Relaxed structures: GaSb/In0.875Al0.125As0.375Sb0.625 on GaSb(001)

Each layer is strained to the substrate's lattice, and an alloy is one quasirandom cell.

Bulk In0.875Al0.125As0.375Sb0.625, strained in its (001) plane (2 Al, 6 As, 14 In and 10 Sb atoms), relaxed in r2SCAN+rVV10:
32
Lattice="8.6394 0 0 0 8.6394 0 0 0 13.0453" pbc="T T T"
In 0.115 4.31 0.899
Al 4.198 4.307 0.912
Al 4.311 0.02 1.015
In 8.633 0.019 1.003
As 2.253 0.038 2.411
As 6.377 0.058 2.412
As 2.257 4.271 2.426
Sb 6.4 4.284 2.415
In 2.2 6.48 3.857
In 2.195 2.144 4.038
In 6.455 6.592 3.96
In 6.46 2.066 4.138
As 0.038 2.111 5.606
As 4.293 2.112 5.649
Sb 0.041 6.514 5.6
Sb 4.29 6.511 5.659
In 0.003 4.222 7.188
In 4.323 4.217 7.199
In 0.099 0.084 7.31
In 4.225 0.087 7.319
As 2.171 0.03 8.935
Sb 2.171 4.298 8.934
Sb 6.473 4.293 8.938
Sb 6.471 0.028 8.953
In 2.204 6.587 10.543
In 2.205 2.06 10.577
In 6.422 2.166 10.705
In 6.423 6.476 10.665
Sb 0.035 2.128 12.273
Sb 0.033 6.519 12.277
Sb 4.267 2.13 12.452
Sb 4.27 6.514 12.458

A superlattice of the two layers (4 Al, 11 As, 24 Ga, 20 In and 37 Sb atoms), relaxed in r2SCAN:
96
Lattice="8.6394 0 0 0 8.6394 0 0 0 37.8953" pbc="T T T"
Ga 0.025 0.098 0.703
Ga 0.003 4.216 0.675
Ga 4.322 4.212 0.734
Ga 4.306 0.103 0.762
Sb 6.496 4.273 2.248
Sb 2.15 0.042 2.288
Sb 6.498 0.038 2.251
Sb 2.148 4.275 2.251
Ga 6.491 6.477 3.75
Ga 2.153 2.168 3.847
Ga 6.492 2.156 3.832
Ga 2.155 6.47 3.762
Sb 0 6.476 5.315
Sb 4.325 6.476 5.304
Sb 4.325 2.162 5.359
Sb 8.638 2.162 5.374
Ga -0.001 4.331 6.881
Ga 4.323 4.33 6.878
Ga 0 8.626 6.878
Ga 4.321 8.628 6.874
Sb 2.158 4.326 8.418
Sb 6.483 4.327 8.418
Sb 2.158 8.631 8.418
Sb 6.483 8.632 8.419
Ga 2.153 2.16 9.957
Ga 6.487 2.162 9.953
Ga 2.153 6.479 9.965
Ga 6.487 6.476 9.962
Sb 4.323 2.164 11.484
Sb 8.636 2.162 11.516
Sb 4.323 6.475 11.483
Sb 8.636 6.476 11.515
Ga 4.317 4.323 13.025
Ga 4.328 8.636 13.007
Ga 0 4.323 13.072
Ga 8.629 8.636 13.059
Sb 2.185 8.631 14.548
Sb 2.184 4.328 14.592
Sb 6.451 4.328 14.591
Sb 6.45 8.63 14.591
Ga 2.202 2.136 16.089
Ga 6.426 2.162 16.118
Ga 2.202 6.505 16.126
Ga 6.428 6.477 16.159
Sb 0.009 2.143 17.536
Sb 0.01 6.498 17.597
Sb 4.298 2.141 17.718
Sb 4.298 6.499 17.777
In 8.633 0.033 19.341
In 0.092 4.291 19.277
Al 4.218 4.291 19.29
Al 4.315 0.032 19.37
As 2.252 0.046 20.769
As 6.381 0.069 20.779
As 2.255 4.263 20.788
Sb 6.397 4.279 20.819
In 2.204 6.481 22.23
In 6.453 6.605 22.344
In 2.196 2.141 22.427
In 6.46 2.063 22.539
As 0.041 2.107 24.015
Sb 0.044 6.516 23.99
As 4.29 2.107 24.057
Sb 4.288 6.513 24.052
In 0.004 4.227 25.599
In 4.321 4.218 25.613
In 0.097 0.076 25.726
In 4.229 0.082 25.738
As 2.171 0.031 27.36
Sb 6.473 0.025 27.389
Sb 2.169 4.304 27.362
Sb 6.474 4.293 27.365
In 2.205 2.061 29.013
In 2.204 6.594 28.987
In 6.422 6.471 29.114
In 6.422 2.169 29.15
Sb 0.04 2.126 30.729
Sb 0.036 6.522 30.736
Sb 4.262 2.125 30.905
Sb 4.265 6.518 30.916
In 0.131 4.31 32.409
Al 4.185 4.305 32.416
Al 4.31 0.021 32.538
In 8.63 0.02 32.524
Sb 6.396 4.284 33.902
As 2.255 0.039 33.952
As 6.372 0.061 33.952
As 2.264 4.273 33.963
In 2.211 6.481 35.415
In 6.444 6.569 35.478
In 2.203 2.144 35.595
In 6.451 2.1 35.661
Sb 0.023 6.491 37.145
As 0.022 2.141 37.155
As 4.309 2.144 37.231
Sb 4.309 6.49 37.238
